Relaxed structures from a DFT study of an O vacancy near the interface of amorphous HfO2 on amorphous In3GaZn2O8

They can include metastable forms and reference structures, such as a clean host or a free molecule. Learned potentials proposed many of the starting structures, and made any amorphous part.

A periodic cell (Ga10Hf40In30O159Zn20, charge +1, net moment 1 μB), relaxed in r2SCAN:
259
Lattice="11 0 0 0 11 0 0 0 26.6804" pbc="T T T"
O 4.36 5.775 0.326
In 1.73 9.315 0.288
O 5.085 0.027 0.475
Zn 7.205 7.109 0.642
Ga 0.833 4.108 0.746
O 3.478 8.28 0.698
In 9.63 1.856 0.948
O 10.525 5.425 0.922
Zn 5.061 1.861 1.11
O 0.451 7.811 1.142
O 7.06 5.257 1.335
O 7.385 9.749 1.456
O 8.887 7.364 1.573
In 9.568 9.423 1.797
O 0.59 2.644 1.92
In 5.001 9.453 1.87
O 0.669 10.254 1.91
In 1.882 0.983 2
O 1.961 5.096 1.965
In 3.615 6.581 2.07
Zn 7.22 0.456 2.361
O 3.581 2.19 2.442
Zn 5.939 4.15 2.412
In 8.893 5.277 2.361
Ga 0.72 6.473 2.43
O 9.224 0.446 2.479
O 6.432 2.314 2.512
O 9.148 3.215 2.773
O 3.136 10.396 2.852
Zn 3.042 3.858 3.254
O 2.106 7.36 3.321
O 4.658 5.173 3.388
O 5.758 10.68 3.523
O 10.482 5.954 3.679
In 1.53 9.283 3.688
Zn 4.196 0.799 3.83
O 10.209 9.099 3.879
Zn 7.754 2.47 3.992
In 0.01 3.372 4
O 0.69 1.265 4.265
O 7.865 5.589 4.266
In 9.923 0.137 4.515
In 9.155 7.396 4.637
O 7.128 8.087 4.634
O 1.88 3.996 4.745
In 5.74 6.497 4.774
O 7.965 0.675 4.925
In 6.593 9.921 5.318
O 3.473 1.304 5.487
O 9.802 3.631 5.648
O 7.051 3.083 5.71
O 3.817 6.895 5.684
O 1.807 9.304 5.752
Ga 8.107 4.621 5.892
In 1.521 1.087 6.245
In 2.589 5.241 6.255
O 4.711 9.69 6.32
O 6.341 5.486 6.44
O 10.616 0.024 6.515
O 9.794 7.936 6.531
Ga 3.313 8.464 6.522
Ga 4.242 0.395 6.913
Zn 5.503 3.556 6.935
In 7.62 1.386 6.971
Zn 0.253 9.143 6.958
O 7.439 10.301 7.186
O 5.559 1.542 7.421
O 3.827 4.234 7.527
O 8.828 5.277 7.481
O 0.988 5.518 7.482
In 10.577 3.946 7.693
O 2.717 0.266 7.904
O 0.847 2.225 7.92
Ga 9.127 7.025 7.952
O 9.067 2.301 8.086
Zn 6.352 6.03 8.25
O 2.818 8.072 8.253
In 10.303 0.557 8.576
O 6.315 4.047 8.843
O 7.525 7.535 8.766
O 0.472 9.732 8.835
Zn 1.457 6.713 8.983
In 7.013 9.654 9.103
O 10.405 7.006 9.285
Zn 5.407 1.287 9.444
Zn 2.118 1.913 9.362
In 2.613 9.766 9.528
In 4.29 4.442 9.601
O 4.96 10.352 9.593
O 7.28 1.161 9.694
O 9.041 10.009 9.731
In 8.013 3.329 9.767
O 10.041 4.217 9.813
O 3.971 2.416 9.886
O 5.263 6.407 9.867
O 2.628 5.645 10.247
Ga 10.497 8.782 10.257
O 10.421 1.185 10.528
O 2.296 0.431 10.739
O 1.33 8.027 10.703
Ga 9.795 5.891 10.787
In 7.008 7.053 11.042
In 3.749 7.183 11.136
O 1.648 2.948 11.197
O 8.002 5.243 11.174
O 6.644 9.084 11.182
In 8.518 0.538 11.258
O 9.167 7.647 11.341
In 10.597 3.016 11.602
O 3.535 9.147 11.614
Ga 5.142 10.114 11.572
O 8.48 2.668 11.778
Zn 0.756 0.375 11.861
In 3.549 1.905 11.934
O 4.056 4.073 12.078
In 2.019 4.779 12.12
O 10.796 9.685 12.081
O 5.427 0.882 12.225
O 10.861 5.228 12.189
O 5.389 6.764 12.562
In 1.341 8.348 12.791
Zn 8.056 4.2 12.912
In 9.131 8.787 13.113
O 8.066 10.688 13.059
O 10.815 1.506 13.165
O 2.583 6.592 13.192
Ga 4.982 5.095 13.262
O 2.604 0.988 13.576
O 5.209 9.853 13.685
O 6.398 4.095 13.801
O 10.713 7.5 13.885
O 1.231 3.93 13.971
Zn 5.87 8.047 14.004
O 7.72 7.681 14.065
Hf 6.358 0.426 14.218
Zn 3.382 10.362 14.338
O 9.194 4.596 14.428
Hf 10.972 5.587 14.391
Zn 9.773 0.729 14.687
Hf 1.183 2.031 14.699
O 2.235 8.77 14.688
O 4.311 5.297 14.998
O 5.199 1.94 15.096
O 8.072 0.464 15.404
Hf 3.14 6.989 15.35
O 0.476 10.952 15.389
Zn 8.286 6.712 15.573
O 10.437 2.441 15.677
O 4.893 7.98 15.688
Hf 5.817 3.908 15.772
O 1.489 5.92 15.849
O 2.466 2.388 16.232
O 5.853 10.772 16.183
O 9.997 5.96 16.273
O 3.115 10.727 16.291
O 7.478 2.823 16.394
Hf 9.254 3.87 16.45
O 6.941 5.465 16.395
Hf 1.364 9.745 16.665
Hf 4.338 1.216 16.844
O 7.644 7.961 17.048
Hf 5.816 8.952 17.207
Hf 7.79 0.939 17.326
O 2.515 7.837 17.308
O 4.655 3.434 17.354
O 10.805 8.304 17.375
O 0.141 4.132 17.612
Hf 0.644 6.433 17.665
O 9.484 10.702 17.66
Hf 2.027 3.336 17.912
O 9.254 2.103 18.239
O 8.618 4.661 18.246
O 5.942 1.293 18.314
Hf 9.044 8.826 18.331
Hf 7.068 6.04 18.356
O 5.305 7.406 18.437
O 4.49 9.921 18.537
O 7.23 10.045 18.529
O 1.3 10.677 18.477
O 3.367 1.899 18.676
O 2.192 5.202 18.73
O 0.907 2.148 19.123
Hf 10.495 0.582 19.218
Hf 3.584 8.164 19.336
Hf 5.236 3.017 19.428
Hf 10.053 3.698 19.442
O 5.978 4.843 19.376
O 10.68 5.895 19.52
O 8.344 7.21 19.494
O 1.474 7.737 19.747
O 10.012 9.498 20.003
Hf 5.916 10.726 20.041
Hf 2.513 0.682 20.078
O 6.844 2.469 20.479
Hf 1.528 5.794 20.64
O 4.532 1.071 20.725
O 9.834 1.952 20.692
O 3.62 6.617 20.658
O 2.731 9.716 20.735
O 8.757 4.536 20.79
O 5.118 9.077 20.938
O 0.647 0.198 21.004
O 0.503 4 21.041
O 4.287 3.712 21.137
Hf 9.295 6.394 21.144
Hf 0.706 9.096 21.188
O 7.357 10.724 21.387
O 2.308 1.936 21.707
O 0.104 6.997 21.902
Hf 7.467 3.515 21.968
Hf 0.323 2.147 22.063
O 8.015 7.657 22.089
Hf 4.407 5.514 22.188
O 6.419 5.25 22.381
O 2.267 5.658 22.541
Hf 4.146 2.175 22.638
Hf 3.914 9.163 22.575
Hf 8.207 9.567 22.657
O 1.964 8.584 22.829
O 10.225 9.415 22.805
O 4.189 0.062 23.106
O 6.197 2.397 23.235
O 8.93 2.641 23.217
O 8.861 5.457 23.164
O 4.791 7.381 23.293
O 4.053 4.09 23.627
O 0.614 0.686 23.728
O 0.476 3.259 23.802
Hf 7.26 6.649 23.803
Hf 1.339 6.891 23.801
O 8.633 10.952 24.244
O 7.245 8.717 24.264
Hf 9.783 4.186 24.49
Hf 7.558 1.732 24.62
O 3.218 1.875 24.554
Hf 10.518 10.265 24.691
O 6.142 0.251 24.885
O 10.907 5.933 24.901
O 3.751 9.233 24.856
O 5.79 5.83 25.024
O 2.788 6.316 25.063
Hf 4.136 0.157 25.245
Hf 1.189 1.9 25.273
O 0.593 8.519 25.259
O 8.072 3.551 25.419
Hf 4.462 7.399 25.541
Hf 3.827 4.341 25.587
O 8.332 6.507 25.608
Hf 7.289 9.996 26.07
O 10.856 0.588 26.205
O 10.603 3.148 26.191
Zn 6.689 4.539 26.248
O 9.297 9.21 26.235
O 2.16 3.53 26.286
O 5.241 3.152 26.374
Hf 10.114 7.166 26.36
O 2.396 0.353 26.508
O 7.948 1.027 26.588
O 5.998 8.359 26.577

A periodic cell (Ga10Hf40In30O159Zn20, charge +2), relaxed in r2SCAN:
259
Lattice="11 0 0 0 11 0 0 0 26.6804" pbc="T T T"
O 4.375 5.767 0.308
In 1.811 9.278 0.257
O 5.057 0.162 0.444
Zn 7.275 7.133 0.582
Ga 0.802 4.09 0.748
O 3.596 8.29 0.846
In 9.619 1.867 0.93
O 10.503 5.415 0.943
Zn 5.029 1.963 1.128
O 0.614 7.701 1.072
O 7.069 5.306 1.331
O 7.342 9.8 1.445
O 8.939 7.402 1.569
In 9.55 9.462 1.787
In 5.029 9.6 1.767
O 0.568 2.608 1.909
O 0.674 10.184 1.873
In 1.86 0.953 1.972
O 1.908 5.029 2.015
In 3.49 6.48 1.991
Zn 7.222 0.511 2.365
Zn 5.961 4.206 2.425
In 8.887 5.281 2.373
O 9.226 0.463 2.474
O 3.553 2.183 2.458
O 6.412 2.359 2.538
Ga 0.694 6.455 2.459
O 9.141 3.218 2.776
O 3.132 10.385 2.831
Zn 3.038 3.821 3.302
O 2.122 7.324 3.336
O 4.658 5.262 3.352
O 5.734 10.667 3.487
O 10.447 5.983 3.7
In 1.524 9.258 3.668
Zn 4.162 0.779 3.84
O 10.18 9.1 3.866
Zn 7.756 2.487 4.013
In 0.013 3.329 3.998
O 0.693 1.23 4.254
O 7.839 5.572 4.283
In 9.907 0.13 4.523
O 7.036 8.072 4.538
In 9.102 7.412 4.627
O 1.87 3.987 4.769
O 7.936 0.656 4.904
In 5.732 6.443 4.851
In 6.572 9.909 5.3
O 3.469 1.307 5.494
O 9.807 3.603 5.642
O 7.055 3.066 5.732
O 3.816 6.885 5.686
O 1.783 9.276 5.73
Ga 8.123 4.595 5.911
In 1.515 1.065 6.248
In 2.583 5.23 6.286
O 4.687 9.687 6.279
O 10.602 0.016 6.511
O 6.361 5.455 6.49
O 9.745 7.942 6.518
Ga 3.296 8.459 6.518
Ga 4.237 0.383 6.92
In 7.618 1.353 6.983
Zn 5.509 3.527 6.977
Zn 0.229 9.128 6.95
O 7.421 10.266 7.164
O 5.558 1.52 7.426
O 3.836 4.236 7.544
O 8.849 5.262 7.483
O 0.977 5.516 7.49
In 10.584 3.929 7.703
O 2.706 0.232 7.891
O 0.852 2.211 7.919
Ga 9.124 7.014 7.954
O 9.069 2.286 8.08
O 2.811 8.059 8.242
Zn 6.359 6.005 8.299
In 10.306 0.544 8.582
O 7.526 7.521 8.77
O 0.465 9.716 8.821
O 6.314 4.022 8.866
Zn 1.455 6.707 8.996
In 7.01 9.636 9.101
O 10.402 6.999 9.282
Zn 2.11 1.905 9.372
Zn 5.408 1.269 9.46
In 2.606 9.747 9.532
In 4.288 4.429 9.631
O 4.956 10.333 9.584
O 7.285 1.134 9.676
O 9.04 9.998 9.721
In 8.02 3.312 9.773
O 10.044 4.203 9.816
O 3.968 2.399 9.881
O 5.267 6.39 9.894
O 2.626 5.643 10.254
Ga 10.494 8.773 10.256
O 10.419 1.176 10.53
O 2.292 0.419 10.734
O 1.329 8.029 10.697
Ga 9.795 5.882 10.789
In 7.015 7.048 11.07
O 1.65 2.94 11.197
O 8.007 5.235 11.175
In 3.753 7.173 11.155
O 6.645 9.079 11.181
In 8.517 0.522 11.255
O 9.172 7.641 11.344
In 10.597 3.008 11.607
O 3.532 9.14 11.617
Ga 5.141 10.103 11.572
O 8.477 2.653 11.778
Zn 0.758 0.369 11.866
In 3.548 1.894 11.933
O 4.061 4.068 12.069
In 2.019 4.772 12.123
O 10.796 9.68 12.079
O 5.43 0.875 12.212
O 10.863 5.22 12.19
O 5.393 6.762 12.576
In 1.345 8.348 12.79
Zn 8.062 4.19 12.912
In 9.139 8.783 13.118
O 8.069 10.68 13.058
O 10.821 1.505 13.166
O 2.588 6.591 13.189
Ga 4.988 5.086 13.259
O 2.607 0.981 13.575
O 5.213 9.851 13.683
O 6.403 4.087 13.797
O 10.721 7.497 13.884
O 1.238 3.929 13.973
Zn 5.878 8.047 14.014
O 7.725 7.669 14.056
Hf 6.363 0.424 14.214
Zn 3.388 10.356 14.339
O 9.197 4.593 14.428
Hf 10.976 5.584 14.391
Zn 9.776 0.732 14.683
Hf 1.19 2.029 14.7
O 2.237 8.766 14.692
O 4.315 5.291 14.994
O 5.203 1.938 15.093
Hf 3.149 6.984 15.345
O 8.076 0.463 15.4
O 0.482 10.956 15.387
Zn 8.289 6.707 15.569
O 10.444 2.442 15.678
O 4.897 7.98 15.693
Hf 5.824 3.907 15.767
O 1.496 5.923 15.85
O 2.475 2.387 16.233
O 5.859 10.771 16.18
O 10.002 5.958 16.274
O 3.122 10.724 16.293
O 7.484 2.822 16.393
Hf 9.258 3.868 16.449
O 6.946 5.463 16.396
Hf 1.366 9.746 16.656
Hf 4.342 1.215 16.837
O 7.649 7.963 17.044
Hf 5.826 8.955 17.207
Hf 7.797 0.938 17.321
O 2.529 7.836 17.316
O 4.665 3.44 17.355
O 10.813 8.304 17.37
O 0.147 4.134 17.614
Hf 0.646 6.431 17.661
O 9.494 10.701 17.655
Hf 2.033 3.337 17.91
O 9.261 2.101 18.239
O 8.622 4.658 18.249
O 5.947 1.294 18.309
Hf 9.052 8.827 18.323
Hf 7.071 6.039 18.355
O 5.31 7.405 18.435
O 4.5 9.92 18.547
O 7.24 10.048 18.528
O 1.31 10.674 18.476
O 3.376 1.903 18.675
O 2.2 5.203 18.733
O 0.914 2.146 19.122
Hf 10.502 0.581 19.214
Hf 3.573 8.162 19.299
Hf 5.241 3.019 19.414
Hf 10.058 3.697 19.438
O 5.991 4.845 19.396
O 10.687 5.893 19.522
O 8.352 7.21 19.486
O 1.47 7.735 19.742
O 10.018 9.495 20.003
Hf 5.938 10.742 20.042
Hf 2.522 0.678 20.067
O 6.848 2.456 20.468
Hf 1.537 5.795 20.637
O 4.539 1.076 20.729
O 9.841 1.952 20.691
O 3.627 6.639 20.654
O 2.746 9.707 20.726
O 8.768 4.537 20.795
O 0.66 0.199 21.001
O 0.514 4.002 21.042
O 5.154 9.105 20.965
O 4.296 3.72 21.13
Hf 9.31 6.399 21.129
Hf 0.714 9.096 21.18
O 7.39 10.749 21.381
O 2.317 1.94 21.698
Hf 7.465 3.513 21.946
O 0.116 7 21.905
Hf 0.335 2.151 22.049
O 8.031 7.669 22.079
Hf 4.428 5.527 22.159
O 6.437 5.263 22.383
O 2.29 5.666 22.542
Hf 4.146 2.189 22.621
Hf 3.919 9.172 22.552
Hf 8.222 9.577 22.645
O 1.97 8.595 22.83
O 10.236 9.426 22.805
O 4.167 0.064 23.116
O 6.193 2.401 23.227
O 8.921 2.651 23.212
O 8.895 5.478 23.158
O 4.775 7.401 23.309
O 4.071 4.111 23.609
O 0.636 0.689 23.727
O 0.473 3.26 23.798
Hf 7.303 6.652 23.79
Hf 1.357 6.897 23.789
O 7.266 8.715 24.265
O 8.643 10.952 24.254
Hf 9.784 4.199 24.482
Hf 7.557 1.746 24.604
O 3.226 1.918 24.564
Hf 10.541 10.274 24.685
O 6.15 0.235 24.86
O 10.938 5.93 24.907
O 3.716 9.242 24.945
O 5.831 5.864 25.024
O 2.803 6.338 25.086
Hf 4.134 0.188 25.229
Hf 1.18 1.915 25.267
O 0.612 8.529 25.256
O 8.072 3.56 25.414
Hf 4.501 7.398 25.52
Hf 3.807 4.333 25.556
O 8.375 6.51 25.602
Hf 7.327 10.011 26.029
O 10.846 0.612 26.198
O 10.595 3.163 26.183
Zn 6.696 4.555 26.247
O 9.322 9.219 26.248
O 2.152 3.541 26.298
O 5.247 3.188 26.353
Hf 10.168 7.171 26.363
O 2.384 0.342 26.5
O 7.944 1.036 26.577
O 6.014 8.389 26.595

A periodic cell (Ga10Hf40In30O159Zn20, charge +2), relaxed in HSE06:
259
Lattice="11 0 0 0 11 0 0 0 26.6804" pbc="T T T"
O 4.362 5.815 0.305
In 1.806 9.272 0.258
O 5.017 0.204 0.459
Zn 7.285 7.139 0.567
Ga 0.793 4.086 0.757
In 9.629 1.859 0.929
O 3.606 8.325 0.86
O 10.503 5.419 0.953
O 0.647 7.682 1.045
Zn 5.021 1.995 1.155
O 7.095 5.319 1.331
O 7.327 9.825 1.438
O 8.954 7.43 1.549
In 9.534 9.483 1.789
In 5.02 9.639 1.756
In 1.872 0.943 1.927
O 0.583 2.59 1.909
O 0.665 10.176 1.869
O 1.907 5.044 2.007
In 3.477 6.505 1.984
Zn 7.212 0.518 2.393
Zn 5.976 4.244 2.432
In 8.899 5.29 2.382
O 9.22 0.474 2.476
O 3.535 2.185 2.477
Ga 0.689 6.463 2.453
O 6.419 2.387 2.551
O 9.169 3.234 2.783
O 3.104 10.4 2.83
Zn 3.02 3.843 3.286
O 4.66 5.305 3.338
O 2.114 7.347 3.314
O 5.707 10.661 3.494
O 10.427 6.045 3.687
In 1.512 9.267 3.661
Zn 4.125 0.779 3.857
O 10.148 9.118 3.864
Zn 7.772 2.502 4.015
In 0.017 3.295 4.017
O 0.653 1.232 4.3
O 7.839 5.582 4.282
In 9.888 0.124 4.536
In 9.082 7.428 4.629
O 7.013 8.069 4.565
O 1.855 4.019 4.753
O 7.923 0.648 4.896
In 5.707 6.451 4.867
In 6.543 9.906 5.304
O 3.431 1.273 5.523
O 9.81 3.625 5.638
O 7.065 3.068 5.735
O 3.79 6.874 5.699
O 1.761 9.268 5.716
Ga 8.121 4.602 5.904
In 1.491 1.025 6.275
In 2.565 5.216 6.296
O 4.665 9.679 6.279
O 6.357 5.455 6.478
O 9.733 7.918 6.516
Ga 3.27 8.456 6.516
O 10.579 10.998 6.524
Ga 4.221 0.367 6.944
In 7.601 1.352 6.971
Zn 5.512 3.527 6.988
Zn 0.209 9.119 6.952
O 7.388 10.277 7.159
O 5.547 1.515 7.412
O 3.842 4.258 7.542
O 8.839 5.249 7.483
O 0.975 5.477 7.51
In 10.568 3.909 7.702
O 2.692 0.205 7.91
O 0.835 2.191 7.92
Ga 9.119 6.994 7.954
O 9.058 2.261 8.062
O 2.769 8.07 8.234
Zn 6.356 5.989 8.296
In 10.279 0.535 8.589
O 7.518 7.513 8.756
O 0.428 9.71 8.83
O 6.308 4.019 8.876
Zn 1.445 6.693 9.007
In 7.008 9.614 9.091
O 10.386 6.986 9.287
Zn 2.098 1.889 9.379
Zn 5.412 1.28 9.455
In 2.562 9.727 9.545
In 4.276 4.428 9.622
O 5.001 10.346 9.559
O 7.287 1.192 9.7
O 9.01 10.006 9.727
In 8.015 3.305 9.77
O 10.02 4.188 9.808
O 3.958 2.406 9.883
O 5.254 6.373 9.895
O 2.629 5.644 10.268
Ga 10.468 8.767 10.262
O 10.401 1.165 10.532
O 2.281 0.405 10.74
O 1.298 8.034 10.706
Ga 9.78 5.87 10.788
In 6.997 7.03 11.052
O 1.636 2.936 11.193
O 7.998 5.238 11.174
In 3.761 7.151 11.176
O 6.628 9.046 11.164
In 8.499 0.538 11.255
O 9.155 7.634 11.336
O 3.549 9.122 11.544
Ga 5.143 10.098 11.538
In 10.593 2.997 11.597
O 8.489 2.663 11.779
Zn 0.737 0.359 11.867
In 3.538 1.887 11.923
O 4.038 4.056 12.083
In 2.01 4.759 12.12
O 10.777 9.667 12.091
O 5.408 0.861 12.198
O 10.856 5.202 12.177
O 5.394 6.739 12.576
In 1.303 8.309 12.791
Zn 8.045 4.183 12.915
O 8.04 10.672 13.033
In 9.113 8.778 13.097
O 10.824 1.51 13.17
O 2.587 6.586 13.169
Ga 4.964 5.074 13.269
O 2.611 0.994 13.569
O 5.195 9.85 13.672
O 6.384 4.081 13.798
O 10.69 7.472 13.867
O 1.237 3.931 13.965
Zn 5.866 8.048 13.999
O 7.72 7.712 14.089
Hf 6.355 0.413 14.202
Zn 3.371 10.355 14.333
O 9.182 4.593 14.433
Hf 10.961 5.566 14.383
Zn 9.786 0.752 14.711
Hf 1.196 2.029 14.695
O 2.219 8.761 14.666
O 4.311 5.295 15.003
O 5.209 1.931 15.096
Hf 3.134 6.991 15.346
O 8.069 0.474 15.384
O 0.492 10.97 15.403
Zn 8.283 6.712 15.574
O 10.455 2.463 15.675
O 4.885 7.98 15.685
Hf 5.824 3.905 15.769
O 1.483 5.923 15.834
O 2.474 2.388 16.236
O 5.866 10.772 16.183
O 10.001 5.952 16.268
O 3.123 10.722 16.29
O 7.481 2.82 16.4
O 6.949 5.455 16.401
Hf 9.252 3.869 16.456
Hf 1.372 9.748 16.667
Hf 4.341 1.221 16.836
O 7.64 7.953 17.064
Hf 5.815 8.95 17.2
Hf 7.783 0.934 17.309
O 4.674 3.418 17.35
O 2.503 7.837 17.294
O 10.801 8.305 17.379
O 0.138 4.138 17.621
Hf 0.638 6.43 17.645
O 9.472 10.704 17.664
Hf 2.019 3.336 17.908
O 9.26 2.103 18.232
O 5.942 1.286 18.319
O 8.625 4.667 18.252
Hf 9.042 8.829 18.333
Hf 7.07 6.041 18.357
O 5.306 7.408 18.435
O 4.494 9.914 18.537
O 7.224 10.041 18.524
O 1.298 10.683 18.478
O 3.371 1.916 18.678
O 2.186 5.203 18.724
O 0.911 2.149 19.126
Hf 10.492 0.589 19.211
Hf 3.597 8.166 19.342
Hf 5.241 3.015 19.419
Hf 10.052 3.702 19.44
O 5.985 4.838 19.376
O 10.691 5.907 19.524
O 8.35 7.212 19.496
O 1.495 7.746 19.759
O 10.017 9.507 20.003
Hf 5.909 10.727 20.025
Hf 2.507 0.694 20.067
O 6.839 2.465 20.482
Hf 1.537 5.804 20.63
O 4.527 1.071 20.726
O 9.84 1.961 20.687
O 3.628 6.61 20.654
O 2.729 9.731 20.74
O 8.762 4.542 20.796
O 5.098 9.074 20.932
O 0.65 0.214 20.997
O 0.507 4.01 21.037
O 4.315 3.719 21.149
Hf 9.315 6.399 21.128
Hf 0.712 9.108 21.18
O 7.341 10.707 21.382
O 2.315 1.949 21.702
O 0.12 7.009 21.902
Hf 0.332 2.162 22.043
Hf 7.455 3.527 21.952
O 8.045 7.668 22.088
Hf 4.418 5.527 22.181
O 6.431 5.278 22.393
O 2.283 5.671 22.541
Hf 4.148 2.189 22.624
Hf 3.905 9.184 22.56
Hf 8.225 9.577 22.643
O 1.968 8.602 22.831
O 10.239 9.436 22.805
O 4.183 0.069 23.121
O 6.193 2.407 23.238
O 8.909 2.663 23.215
O 8.892 5.476 23.156
O 4.767 7.418 23.308
O 4.065 4.108 23.626
O 0.626 0.702 23.723
O 0.456 3.264 23.799
Hf 7.309 6.658 23.789
Hf 1.351 6.904 23.784
O 8.642 10.952 24.246
O 7.277 8.72 24.26
Hf 9.776 4.21 24.489
Hf 7.563 1.749 24.602
O 3.215 1.907 24.565
Hf 10.543 10.284 24.681
O 6.152 0.244 24.885
O 10.938 5.939 24.907
O 3.714 9.254 24.939
O 5.832 5.887 25.029
O 2.809 6.355 25.075
Hf 4.132 0.195 25.235
Hf 1.173 1.929 25.256
O 0.611 8.541 25.255
O 8.062 3.566 25.407
Hf 4.508 7.422 25.519
Hf 3.789 4.372 25.566
O 8.385 6.514 25.594
Hf 7.345 10.017 26.022
O 10.847 0.627 26.188
O 10.586 3.17 26.193
Zn 6.692 4.563 26.248
O 2.139 3.554 26.292
O 9.333 9.233 26.25
O 5.213 3.246 26.402
Hf 10.173 7.181 26.368
O 2.369 0.325 26.496
O 7.966 1.044 26.565
O 6.024 8.408 26.584
